Relaxed structures: Fm-3m MgO(100) on F-43m ZnTe(110)

6 cells of MgO(100) on 2 of ZnTe(110), with [011] along [001]; the film is strained by +2.8% and −3.1% in the plane and +0.2% along its normal. The learned potential PET-MAD placed the film on the substrate, for up to three pairs of terminations. DFT then relaxed up to 6 Å on each side of the interface, with the rest of the substrate held and the rest of the film rigid, and the same atoms of each slab alone.

The interface (54 Mg, 54 O, 18 Te and 18 Zn atoms), relaxed in r2SCAN+rVV10:
144
Lattice="0 6.0853 0 -8.606 0 0 0 0 51.2" pbc="T T F"
Te -6.458 4.4 6.871
Te -2.155 4.4 6.871
Zn -4.308 5.62 7.6
Zn -0.005 5.62 7.6
Zn -6.456 3.059 9.132
Zn -2.153 3.059 9.132
Te -4.306 1.528 9.237
Te -0.003 1.528 9.237
Te -6.454 4.547 11.34
Te -2.151 4.547 11.34
Zn -4.302 6.075 11.384
Zn 0.001 6.075 11.384
Te -4.303 1.521 13.507
Te 0 1.521 13.507
Zn -6.455 3.043 13.507
Zn -2.151 3.043 13.507
Zn -4.303 0 15.658
Zn 0 0 15.658
Te -6.455 4.564 15.658
Te -2.151 4.564 15.658
Te -4.303 1.521 17.809
Te 0 1.521 17.809
Zn -6.455 3.043 17.809
Zn -2.151 3.043 17.809
Zn -8.604 6.081 19.945
Zn -4.301 6.073 19.94
Te -6.455 4.556 19.966
Te -2.147 4.556 19.967
Te -8.602 1.549 22.083
Te -4.301 1.548 22.069
Zn -6.445 3.079 22.174
Zn -2.154 3.073 22.171
Zn -8.603 5.681 23.763
Zn -4.298 5.698 23.767
Te -6.444 4.442 24.4
Te -2.155 4.44 24.395
O -4.178 2.752 27.544
O -4.178 5.806 27.518
Mg -8.479 1.24 27.617
Mg -5.615 1.24 27.597
Mg -2.739 1.24 27.592
O -7.05 2.749 27.573
O -1.302 2.75 27.568
Mg -8.479 4.273 27.604
Mg -5.614 4.271 27.576
Mg -2.74 4.271 27.571
O -7.05 5.806 27.558
O -1.301 5.806 27.551
O -8.48 1.234 29.689
O -5.608 1.234 29.677
O -2.745 1.234 29.674
Mg -7.044 2.758 29.679
Mg -4.176 2.759 29.669
Mg -1.309 2.758 29.677
O -8.48 4.28 29.682
O -5.608 4.281 29.671
O -2.744 4.281 29.668
Mg -7.044 5.799 29.677
Mg -4.176 5.798 29.668
Mg -1.309 5.799 29.675
Mg -8.48 1.236 31.779
Mg -5.609 1.236 31.777
Mg -2.743 1.236 31.777
O -7.044 2.758 31.775
O -4.176 2.758 31.772
O -1.31 2.758 31.774
Mg -8.48 4.279 31.779
Mg -5.609 4.279 31.777
Mg -2.743 4.279 31.777
O -7.044 5.799 31.776
O -4.176 5.799 31.773
O -1.309 5.799 31.775
O -8.479 1.236 33.877
O -5.611 1.236 33.877
O -2.742 1.236 33.877
Mg -7.045 2.757 33.877
Mg -4.176 2.757 33.877
Mg -1.308 2.757 33.877
O -8.479 4.279 33.877
O -5.611 4.279 33.877
O -2.742 4.279 33.877
Mg -7.045 5.8 33.877
Mg -4.176 5.8 33.877
Mg -1.308 5.8 33.877
Mg -8.479 1.236 35.973
Mg -5.611 1.236 35.973
Mg -2.742 1.236 35.973
O -7.045 2.757 35.973
O -4.176 2.757 35.973
O -1.308 2.757 35.973
Mg -8.479 4.279 35.973
Mg -5.611 4.279 35.973
Mg -2.742 4.279 35.973
O -7.045 5.8 35.973
O -4.176 5.8 35.973
O -1.308 5.8 35.973
O -8.479 1.236 38.069
O -5.611 1.236 38.069
O -2.742 1.236 38.069
Mg -7.045 2.757 38.069
Mg -4.176 2.757 38.069
Mg -1.308 2.757 38.069
O -8.479 4.279 38.069
O -5.611 4.279 38.069
O -2.742 4.279 38.069
Mg -7.045 5.8 38.069
Mg -4.176 5.8 38.069
Mg -1.308 5.8 38.069
Mg -8.481 1.236 40.168
Mg -5.612 1.236 40.168
Mg -2.744 1.236 40.168
O -7.047 2.757 40.151
O -4.178 2.757 40.151
O -1.31 2.757 40.151
Mg -8.481 4.278 40.168
Mg -5.612 4.278 40.168
Mg -2.744 4.278 40.168
O -7.047 5.8 40.151
O -4.178 5.8 40.151
O -1.31 5.8 40.151
O -8.483 1.236 42.243
O -5.614 1.236 42.243
O -2.745 1.236 42.243
O -8.483 4.278 42.243
O -5.614 4.278 42.243
O -2.745 4.278 42.243
Mg -7.048 2.757 42.261
Mg -4.179 2.757 42.261
Mg -1.31 2.757 42.261
Mg -7.048 5.8 42.261
Mg -4.179 5.8 42.261
Mg -1.31 5.8 42.261
Mg -8.482 1.236 44.348
Mg -5.614 1.236 44.348
Mg -2.745 1.236 44.348
Mg -8.482 4.278 44.348
Mg -5.614 4.278 44.348
Mg -2.745 4.278 44.348
O -7.048 2.757 44.364
O -4.179 2.757 44.364
O -1.31 2.757 44.364
O -7.048 5.8 44.364
O -4.179 5.8 44.364
O -1.31 5.8 44.364

The strained slab of Fm-3m MgO(100) alone (54 Mg and 54 O atoms), relaxed in r2SCAN+rVV10:
108
Lattice="0 6.0853 0 -8.606 0 0 0 0 30.24" pbc="T T F"
Mg -8.477 1.243 6.741
Mg -5.608 1.243 6.741
Mg -2.74 1.243 6.741
O -7.043 2.765 6.7
O -4.174 2.765 6.7
O -1.305 2.765 6.7
Mg -8.477 4.286 6.741
Mg -5.608 4.286 6.741
Mg -2.74 4.286 6.741
O -7.043 5.807 6.7
O -4.174 5.807 6.7
O -1.305 5.807 6.7
O -8.477 1.243 8.827
O -5.608 1.243 8.827
O -2.74 1.243 8.827
Mg -7.043 2.765 8.82
Mg -4.174 2.765 8.82
Mg -1.305 2.765 8.82
O -8.477 4.286 8.827
O -5.608 4.286 8.827
O -2.74 4.286 8.827
Mg -7.043 5.807 8.82
Mg -4.174 5.807 8.82
Mg -1.305 5.807 8.82
Mg -8.477 1.243 10.924
Mg -5.608 1.243 10.924
Mg -2.739 1.243 10.924
O -7.042 2.765 10.924
O -4.174 2.765 10.924
O -1.305 2.765 10.924
Mg -8.477 4.286 10.924
Mg -5.608 4.286 10.924
Mg -2.739 4.286 10.924
O -7.042 5.807 10.924
O -4.174 5.807 10.924
O -1.305 5.807 10.924
O -8.476 1.243 13.024
O -5.608 1.243 13.024
O -2.739 1.243 13.024
Mg -7.042 2.765 13.024
Mg -4.173 2.765 13.024
Mg -1.305 2.765 13.024
O -8.476 4.286 13.024
O -5.608 4.286 13.024
O -2.739 4.286 13.024
Mg -7.042 5.807 13.024
Mg -4.173 5.807 13.024
Mg -1.305 5.807 13.024
Mg -8.476 1.243 15.12
Mg -5.608 1.243 15.12
Mg -2.739 1.243 15.12
O -7.042 2.765 15.12
O -4.173 2.765 15.12
O -1.305 2.765 15.12
Mg -8.476 4.286 15.12
Mg -5.608 4.286 15.12
Mg -2.739 4.286 15.12
O -7.042 5.807 15.12
O -4.173 5.807 15.12
O -1.305 5.807 15.12
O -8.476 1.243 17.217
O -5.608 1.243 17.217
O -2.739 1.243 17.217
Mg -7.042 2.765 17.217
Mg -4.173 2.765 17.217
Mg -1.305 2.765 17.217
O -8.476 4.286 17.217
O -5.608 4.286 17.217
O -2.739 4.286 17.217
Mg -7.042 5.807 17.217
Mg -4.173 5.807 17.217
Mg -1.305 5.807 17.217
Mg -8.478 1.243 19.315
Mg -5.61 1.243 19.315
Mg -2.741 1.243 19.315
O -7.044 2.764 19.298
O -4.175 2.764 19.298
O -1.307 2.764 19.298
Mg -8.478 4.286 19.315
Mg -5.61 4.286 19.315
Mg -2.741 4.286 19.315
O -7.044 5.807 19.298
O -4.175 5.807 19.298
O -1.307 5.807 19.298
O -8.48 1.243 21.39
O -5.611 1.243 21.39
O -2.742 1.243 21.39
Mg -7.045 2.764 21.408
Mg -4.176 2.764 21.408
Mg -1.307 2.764 21.408
O -8.48 4.285 21.39
O -5.611 4.285 21.39
O -2.742 4.285 21.39
Mg -7.045 5.807 21.408
Mg -4.176 5.807 21.408
Mg -1.307 5.807 21.408
Mg -8.479 1.243 23.495
Mg -5.611 1.243 23.495
Mg -2.742 1.243 23.495
O -7.045 2.764 23.511
O -4.176 2.764 23.511
O -1.308 2.764 23.511
Mg -8.479 4.285 23.495
Mg -5.611 4.285 23.495
Mg -2.742 4.285 23.495
O -7.045 5.807 23.511
O -4.176 5.807 23.511
O -1.308 5.807 23.511
